Relaxed structures: amorphous As34Ge27S39

A learned potential made each cell by melting and quenching, and DFT then relaxed it at 0 K.

A cell of the glass, with its volume free (As34Ge27S39), relaxed in r2SCAN+rVV10:
100
Lattice="13.5586 0 0 0 13.5586 0 0 0 13.5586" pbc="T T T"
Ge 11.226 5.677 0.014
As 5.511 8.342 0.03
S 13.229 6.691 0.473
As 3.328 9.452 0.522
Ge 3.863 11.85 0.601
Ge 9.608 2.761 0.713
S 11.803 3.426 0.738
Ge 6.217 3.912 0.7
S 5.3 1.895 0.833
S 1.89 12.912 0.943
S 7.158 12.26 1.066
S 10.142 0.638 1.162
S 1.533 2.946 1.221
S 4.636 5.34 1.788
S 10.242 5.91 2.141
Ge 1.864 1.088 2.401
As 8.064 3.724 2.362
Ge 6.006 7.365 2.376
As 5.376 12.409 2.442
Ge 8.466 13.465 2.437
As 0.116 5.874 2.493
S 7.69 9.464 2.851
As 11.679 4.383 2.978
As 10.847 8.884 3.062
As 11.487 11.296 3.329
S 13.486 0.684 3.427
As 7.16 1.726 3.426
S 4.373 8.504 3.487
Ge 5.702 10.305 3.693
S 3.612 1.209 3.816
Ge 12.669 7.511 4.128
S 2.414 11.429 4.13
As 9.363 12.191 4.358
As 2.603 6.273 4.474
Ge 7.749 6.641 4.599
As 8.931 8.92 4.663
Ge 0.697 12.649 4.814
As 10.527 0.702 5.031
S 5.379 4.105 4.985
As 1.545 4.226 5.315
S 12.566 11.255 5.329
As 8.553 2.131 5.42
Ge 3.557 2.816 5.427
S 11.636 5.848 5.377
As 1.165 8.02 5.543
S 5.802 10.844 5.796
Ge 3.892 12.319 5.835
Ge 4.494 5.928 6.028
Ge 9.562 5.583 6.343
S 6.297 7.249 6.267
S 7.142 0.883 6.584
S 1.318 0.169 6.676
S 12.561 3.034 6.746
As 10.907 13.354 7.317
S 3.954 1.875 7.386
As 0.236 6.798 7.465
Ge 12.998 0.983 7.632
As 1.589 4.691 7.743
S 10.383 9.005 7.658
As 2.915 10.672 7.653
Ge 6.173 2.652 7.829
Ge 10.66 3.668 7.838
S 3.754 5.359 8.105
As 3.666 8.351 8.1
As 8.988 7.3 8.185
S 8.13 11.944 8.154
As 0.818 10.276 8.911
As 10.277 1.483 9.023
Ge 9.526 10.516 9.119
As 1.509 7.896 9.24
As 4.651 11.366 9.183
Ge 8.221 0.242 9.5
S 11.778 4.739 9.55
S 0.521 0.862 9.626
S 6.272 1.2 9.793
S 11.394 11.444 9.914
Ge 10.394 6.397 10.036
As 4.834 9.113 10.252
As 3.112 12.62 10.522
S 6.972 5.771 10.724
S 8.293 9.497 10.671
As 4.178 3.256 10.757
S 11.618 7.976 11.094
As 1.485 10.924 11.247
As 12.97 1.632 11.455
S 2.151 4 11.473
As 2.836 8.958 11.698
S 8.67 13.242 11.675
Ge 10.681 12.293 11.837
Ge 8.962 5.657 11.898
Ge 5.482 4.868 12.088
Ge 9.861 8.914 12.139
S 8.776 3.362 12.247
As 4.947 12.751 12.156
Ge 4.149 1.467 12.506
S 12.549 13.276 12.602
Ge 1.693 2.078 12.654
As 3.947 6.382 13.375
S 8.725 7.449 13.416
S 10.559 10.622 13.393

A cell of the glass, with its volume free (As34Ge27S39), relaxed in r2SCAN+rVV10:
100
Lattice="13.7579 0 0 0 13.7579 0 0 0 13.7579" pbc="T T T"
S 10.631 2.611 0.012
As 6.065 10.48 0.035
S 4.681 7.491 0.109
As 8.16 7.789 0.18
As 0.652 3.857 0.517
As 1.104 1.469 0.681
S 8.117 13.527 0.815
Ge 8.037 5.331 0.864
As 3.019 4.517 1.046
As 3.555 2.072 1.052
Ge 12.928 10.376 1.538
As 10.464 10.667 1.611
Ge 5.526 4.626 1.845
As 7.569 9.583 1.824
Ge 2.395 11.004 1.994
Ge 10.318 3.212 2.124
S 13.117 8.176 2.091
As 9.883 13.047 2.22
S 9.773 5.361 2.348
S 3.949 12.583 2.307
As 13.113 4.806 2.469
S 0.424 11.699 2.839
S 8.666 1.989 2.96
S 12.284 2.76 3.034
S 2.998 9.118 3.009
S 5.18 6.462 3.377
S 5.47 3.269 3.625
Ge 6.362 8.371 3.601
Ge 8.077 12.046 3.705
As 1.146 4.52 4.139
As 4.825 12.266 4.343
As 13.219 8.161 4.376
Ge 4.552 9.816 4.491
S 8.228 7.612 4.712
As 1.486 6.878 4.911
S 9.935 10.807 4.894
Ge 9.102 1.359 5.063
Ge 5.975 4.946 5.203
As 2.476 1.123 5.336
As 11.759 6.43 5.374
S 7.595 13.591 5.419
S 11.123 0.467 5.476
As 12.992 4.307 5.679
As 2.796 12.462 5.896
S 8.823 3.283 6.128
Ge 8.755 9.243 6.094
S 3.8 4.924 6.274
S 3.677 9.022 6.429
As 4.622 1.601 6.464
Ge 10.783 12.247 6.487
As 13.749 6.333 6.887
S 6.991 10.361 6.884
S 12.853 11.751 6.997
As 0.73 1.317 7.196
S 10.305 8.51 7.502
As 4.698 13.042 7.455
Ge 5.476 8.927 7.729
S 6.302 6.902 8.136
Ge 8.826 2.724 8.282
Ge 4.404 5.664 8.259
S 9.453 12.12 8.3
S 1.528 3.001 8.425
As 1.467 13.013 8.382
Ge 3.636 2.241 8.611
S 7.182 1.281 8.791
As 10.876 1.489 9
S 8.624 4.766 9.125
S 2.704 6.891 9.122
Ge 10.158 10.101 9.083
Ge 12.779 12.767 9.155
Ge 13.625 8.643 9.452
S 4.849 3.934 9.608
As 3.48 13.672 9.576
S 11.947 3.311 9.73
S 5.076 9.926 9.682
S 1.629 10.162 9.831
S 12.097 10.441 10.129
Ge 3.266 8.74 10.305
S 11.397 6.469 10.524
S 8.702 9.111 10.492
Ge 10.273 4.543 10.624
Ge 7.885 0.989 10.904
S 10.104 0.766 11.002
S 6.915 12.786 11.317
As 0.998 4.13 11.817
As 1.36 1.631 11.924
Ge 13.511 8.411 12.012
S 7.244 2.683 12.245
As 3.82 2.082 12.291
As 3.448 4.573 12.323
Ge 9.863 8.897 12.431
As 6.264 8.335 12.481
As 11.516 7.093 12.682
Ge 9.098 3.899 12.756
Ge 3 8.521 12.783
As 13.69 10.732 12.972
As 10.36 11.197 12.973
S 1.311 7.117 13.086
Ge 7.972 11.874 13.093
As 2.352 10.881 13.293

A cell of the glass, with its volume free (As34Ge27S39), relaxed in r2SCAN+rVV10:
100
Lattice="13.5835 0 0 0 13.5835 0 0 0 13.5835" pbc="T T T"
Ge 4.887 1.968 0.31
Ge 11.19 4.848 0.343
As 11.475 2.399 0.361
As 0.178 8.136 0.51
Ge 4.029 8.632 0.594
As 8.531 10.013 0.574
S 0.545 12.701 0.572
As 10.647 11.342 0.688
Ge 6.023 5.176 1.035
Ge 0.926 1.236 1.225
S 3.908 3.866 1.16
As 9.299 2.006 1.428
S 0.821 6.267 1.648
Ge 1.989 9.47 1.64
S 6.128 0.962 1.851
As 2.143 11.904 2.006
As 9.569 13.217 2.032
S 5.351 7.549 2.143
Ge 8.777 8.079 2.135
S 10.92 6.067 2.274
S 2.772 1.011 2.462
As 12.67 2.233 2.504
S 6.967 4.334 3.013
As 11.714 0.011 3.211
Ge 12.866 6.754 3.19
Ge 3.213 3.111 3.4
S 12.659 8.97 3.468
Ge 5.732 2.431 3.586
S 2.464 9.127 3.846
S 9.176 9.8 3.754
Ge 4.18 7.753 4.087
As 0.924 11.819 4.144
As 6.976 12.568 4.409
S 3.461 5.694 4.546
Ge 8.485 5.807 4.549
As 10.596 3.257 4.93
Ge 10.969 9.352 4.938
S 13.492 5.763 5.051
As 7.231 1.319 5.213
As 2.286 13.4 5.167
As 10.528 0.769 5.254
S 5.478 8.582 5.665
As 4.825 12.454 5.722
S 8.865 4.153 6.101
S 11.571 11.229 6.075
Ge 6.763 6.755 6.222
S 10.747 7.694 6.401
As 8.076 11.599 6.447
As 12.679 0.902 6.511
Ge 12.968 7.352 6.59
As 0.774 9.448 6.605
As 12.365 3.365 6.664
As 5.26 1.074 6.782
S 2.167 3.367 6.783
Ge 3.233 5.384 6.816
As 5.574 4.688 6.981
S 2.366 12.627 7.379
As 5.917 11.271 7.699
As 8.531 0.078 7.786
As 12.542 10.453 8.003
S 7.554 7.803 8.062
As 2.617 8.876 8.209
As 11.436 1.89 8.376
S 13.188 6.253 8.51
Ge 1.825 6.588 8.525
Ge 0.598 12.281 8.719
As 6.241 13.504 8.777
Ge 1.838 3.174 8.994
S 6.232 4.481 9.113
S 9.729 12.31 9.207
Ge 7.67 6.157 9.535
S 9.739 5.233 9.55
S 3.48 1.978 9.947
Ge 2.019 10.589 9.903
As 13.224 2.482 9.978
S 2.44 5.104 10.069
S 3.975 11.663 10.289
S 7.311 10.463 10.525
As 4.799 7.747 10.625
As 0.125 0.188 10.708
S 9.557 1.859 11.126
S 10.341 8.493 11.082
Ge 9.436 13.193 11.223
Ge 5.225 10.074 11.27
Ge 10.381 6.282 11.391
Ge 2.27 1.107 11.601
As 6.858 6.936 11.755
As 1.291 7.806 11.913
Ge 8.3 8.986 11.945
S 1.475 10.048 12.03
S 12.374 5.611 12.155
S 11.087 12.007 12.185
S 6.357 3.052 12.537
As 3.541 6.905 12.549
S 7.577 13.115 12.476
S 3.921 0.226 12.849
Ge 8.132 1.686 12.875
S 1.229 2.58 13.005
S 9.158 5.455 13.11
S 5.241 10.368 13.493

A cell of the glass, with its volume free (As34Ge27S39), relaxed in r2SCAN+rVV10:
100
Lattice="13.7059 0 0 0 13.7059 0 0 0 13.7059" pbc="T T T"
Ge 2.359 6.849 0.037
S 4.216 0.966 0.051
Ge 6.687 11.165 0.091
S 0.963 8.532 0.283
S 4.282 7.968 0.372
As 7.625 8.915 0.546
As 1.416 2.804 0.64
Ge 9.051 3.641 0.564
S 11.416 12.399 0.646
As 9.675 0.135 0.835
S 12.796 5.681 0.9
As 10.09 9.263 1.061
As 13.173 1.696 1.521
Ge 1.181 5.119 1.497
S 6.831 2.78 1.621
As 4.985 11.891 1.72
Ge 3.335 2.03 1.953
S 9.885 4.071 2.632
Ge 11.328 5.752 2.585
S 10.498 7.877 2.792
Ge 6.851 8.86 2.913
S 6.408 13.142 2.945
Ge 5.126 3.417 2.982
As 7.066 6.402 3.032
As 4.567 9.828 3.129
As 4.654 5.84 3.174
Ge 0.551 0.371 3.271
S 2.803 0.464 3.424
S 0.192 11.865 3.413
S 1.561 4.567 3.608
As 0.874 8.37 4.127
S 8.256 10.114 4.173
S 11.992 5.366 4.664
Ge 6.798 11.756 4.654
As 10.989 1.39 4.814
Ge 0.362 6.173 4.847
S 10.643 12.86 4.785
As 13.442 1.683 5.189
S 4.885 10.75 5.152
Ge 12.648 11.965 5.285
As 5.501 2.932 5.418
Ge 7.482 5.99 5.366
S 7.606 3.692 5.461
As 4.236 5.184 5.587
As 2.434 8.79 5.883
As 12.565 9.687 6.169
S 7.488 13.197 6.22
S 9.266 6.724 6.355
S 5.698 6.47 6.622
As 0.251 13.528 6.643
S 0.655 5.622 6.996
As 10.263 1.693 7.178
As 0.954 10.255 7.369
As 3.45 12.974 7.487
As 11.122 3.97 7.595
As 2.394 6.927 7.577
Ge 5.884 13.23 7.779
Ge 8.813 5.044 7.978
S 9.153 10.471 8.079
Ge 12.247 0.564 8.172
S 2.973 1.338 8.196
Ge 11.367 10.56 8.216
S 6.444 1.475 8.736
As 1.008 8.438 9.029
S 6.306 11.487 9.156
Ge 8.917 12.476 9.308
S 4.32 4.137 9.382
S 11.544 12.545 9.447
S 13.35 1.881 9.669
Ge 3.075 11.712 9.704
As 4.482 1.902 9.831
Ge 11.533 3.169 9.818
S 9.045 6.735 9.902
As 11.841 8.865 9.95
S 1.048 12.59 10.167
As 2.858 9.309 10.409
As 9.768 1.697 10.779
S 8.375 3.468 10.882
As 5.157 12.374 10.948
As 9.628 8.786 11.05
S 11.863 4.825 11.288
Ge 4.231 5.253 11.326
S 5.902 6.736 11.254
Ge 9.668 5.243 11.402
S 2.168 6.107 11.594
S 9.214 11.643 11.572
As 12.408 10.315 11.849
S 5.353 10.475 12.092
Ge 2.564 1.894 12.219
Ge 1.167 9.934 12.203
Ge 1.215 13.432 12.239
As 11.322 8.253 12.836
As 8.013 13.027 12.809
As 10.757 1.87 13.045
Ge 6.04 2.428 13.122
Ge 12.667 0.244 13.254
S 4.53 4.324 13.332
S 9.199 5.842 13.478
As 6.107 6.697 13.532
S 1.935 11.686 13.461

A cell of the glass, with its volume free (As34Ge27S39), relaxed in r2SCAN+rVV10:
100
Lattice="13.6592 0 0 0 13.6592 0 0 0 13.6592" pbc="T T T"
S 12.636 6.291 0.103
S 9.159 1.537 0.279
Ge 0.829 2.009 0.52
Ge 8.624 7.014 0.486
Ge 11.167 9.841 0.652
Ge 12.097 13.47 0.684
Ge 7.013 1.522 0.928
S 9.469 4.975 1.224
S 4.066 10.245 1.411
As 3.425 13.34 1.38
S 6.233 3.538 1.528
As 3.006 2.157 1.564
As 1.425 7.489 1.575
As 12.4 2.78 1.7
S 12.593 11.148 1.885
Ge 10.269 8.064 2.14
As 1.858 5.251 2.227
S 7.213 0.22 2.73
Ge 3.292 8.613 2.759
As 5.366 7.331 2.953
As 13.444 4.505 3.145
As 1.707 13.019 3.134
Ge 5.052 13.597 3.199
Ge 11.71 6.294 3.421
S 9.636 9.778 3.571
Ge 11.353 11.23 3.806
As 2.216 1.691 3.875
As 4.626 5.193 4.025
S 13.161 7.928 4.012
S 10.642 13.344 4.012
As 8.023 6.699 4.386
S 4.378 1.634 4.548
S 5.007 11.767 4.489
S 2.468 9.507 4.656
As 6.389 8.477 4.873
As 6.917 4.556 4.955
As 2.805 11.71 4.999
S 11.097 5.228 5.343
S 12.7 10.926 5.567
S 3.49 6.134 5.71
Ge 12.468 8.717 5.96
Ge 10.985 0.17 6.238
As 13.512 2.841 6.334
Ge 9.554 6.567 6.26
As 7.713 12.236 6.468
As 13.411 0.364 6.624
S 10.046 2.194 6.724
Ge 5.166 7.253 6.694
As 6.875 0.89 6.809
As 2.318 3.188 6.803
S 10.469 8.498 6.931
As 2.853 0.813 7.278
Ge 6.567 5.293 7.266
S 0.472 8.031 7.258
As 9.897 12.101 7.551
S 8.637 5.702 8.109
S 3.865 8.239 8.272
As 8.536 1.832 8.366
As 5.004 0.681 8.492
S 5.461 3.873 8.522
Ge 6.806 11.489 8.594
As 4.384 11.941 8.573
As 12.929 3.208 8.753
S 7.273 9.264 8.82
As 13.203 0.715 9.09
As 1.745 3.486 9.217
Ge 13.473 8.731 9.269
S 12.04 10.411 9.365
As 9.718 13.612 9.456
As 1.982 1.039 9.618
Ge 5.383 8.63 9.853
S 12.552 6.823 10.054
Ge 3.939 5.224 10.174
S 1.517 9.682 10.303
As 7.694 12.766 10.545
S 4.161 12.194 10.819
S 5.953 6.716 10.897
Ge 13.507 11.261 10.981
Ge 6.111 1.988 11.082
S 2.24 6.532 11.517
Ge 4.766 10.205 11.63
As 8.503 10.61 11.567
S 10.989 3.644 11.726
S 7.589 4.04 11.795
S 4.312 3.518 11.882
Ge 11.793 7.43 12.045
S 9.581 7.461 12.06
S 11.16 12.57 12.427
S 0.844 3.519 12.493
S 12.752 9.373 12.75
S 6.653 10.289 12.89
S 5.719 0.645 13.056
Ge 9.295 3.608 13.166
Ge 5.856 4.609 13.246
As 2.86 9.883 13.15
S 0.467 0.022 13.256
Ge 12.522 4.112 13.288
Ge 5.912 7.18 13.329
As 3.138 7.387 13.265
As 9.519 11.62 13.592

A cell of the glass, with its volume free (As34Ge27S39), relaxed in r2SCAN+rVV10:
100
Lattice="13.7294 0 0 0 13.7294 0 0 0 13.7294" pbc="T T T"
S 12.396 5.893 0.09
As 7.96 0.906 0.22
As 9.395 8.288 0.234
Ge 6.606 6.917 0.385
As 9.066 10.722 0.455
As 9.223 2.998 0.858
As 12.795 0.899 1.039
As 11.202 12.553 0.974
Ge 11.56 7.79 1.238
Ge 3.694 13.474 1.154
S 13.185 9.293 1.566
S 4.337 1.763 1.934
Ge 11.516 4.667 2.075
As 4.783 7.404 2.111
As 4.368 5.041 2.58
S 6.705 12.955 2.631
S 3.181 12.018 2.808
As 7.689 9.849 2.906
As 9.933 13.416 2.885
S 0.052 4.21 2.984
Ge 1.377 6.385 3.016
As 11.622 1.455 3.125
S 11.235 6.733 3.157
Ge 5.791 1.09 3.455
S 7.915 6.179 3.609
S 7.337 2.661 3.793
S 13.479 11.893 3.797
As 6.422 7.861 3.91
S 9.67 9.718 3.885
S 1.548 1.337 4.109
Ge 6.313 4.676 4.109
S 2.961 5.322 4.349
Ge 13.306 0.326 4.425
As 6.438 11.528 4.367
Ge 2.926 13.381 4.558
Ge 10.295 11.753 4.842
S 2.187 9.193 4.922
Ge 13.318 4.676 5.137
S 13.717 6.915 5.094
S 4.842 0.425 5.369
Ge 0.822 10.934 5.508
S 11.244 4.024 5.673
As 8.105 12.653 5.729
As 5.75 5.29 6.429
As 1.82 7.564 6.404
S 2.268 12.351 6.424
S 12.408 0.404 6.535
S 0.681 3.589 6.738
S 4.705 3.324 6.824
S 12.946 10.365 6.901
As 8.267 2.457 6.96
Ge 12.41 2.578 6.977
S 10.617 7.531 7.202
S 7.128 9.08 7.211
As 7.933 4.889 7.512
Ge 7.779 11.229 7.646
Ge 0.288 8.735 7.995
As 6.057 2.151 8.186
Ge 8.986 8.547 8.37
S 9.731 10.66 8.616
As 12.187 7.209 8.807
Ge 9.467 2.066 9.077
S 11.667 2.793 9.093
S 6.403 12.304 9.096
S 2.324 1.374 9.15
S 9.747 13.598 9.341
As 0.616 13.642 9.354
As 6.52 4.239 9.47
S 2.762 5.041 9.85
Ge 1.402 9.536 10.083
S 3.559 8.917 10.273
As 8.157 7.375 10.361
As 11.817 9.053 10.501
Ge 7.935 13.023 10.622
Ge 2.157 3.032 10.688
Ge 12.735 1.163 10.929
Ge 8.195 3.131 10.9
As 6.93 9.483 11.012
As 1.436 11.908 11.049
As 0.098 8.01 11.543
S 0.158 2.99 11.602
Ge 10.194 7.648 11.695
As 8.85 10.9 11.705
As 6.843 1.255 11.76
Ge 3.712 13.374 11.838
Ge 3.768 5.26 11.878
As 11.135 5.347 11.965
S 5.898 5.651 12.25
S 13.351 11.689 12.391
S 3.522 3.129 12.478
Ge 3.717 8.64 12.523
As 8.826 4.66 12.784
As 10.021 0.047 12.893
S 2.645 6.732 13.152
As 11.211 2.168 13.311
As 5.977 9.206 13.253
Ge 0.336 9.708 13.269
S 2.134 0.33 13.445
S 5.085 12.472 13.491
S 2.482 10.106 13.722
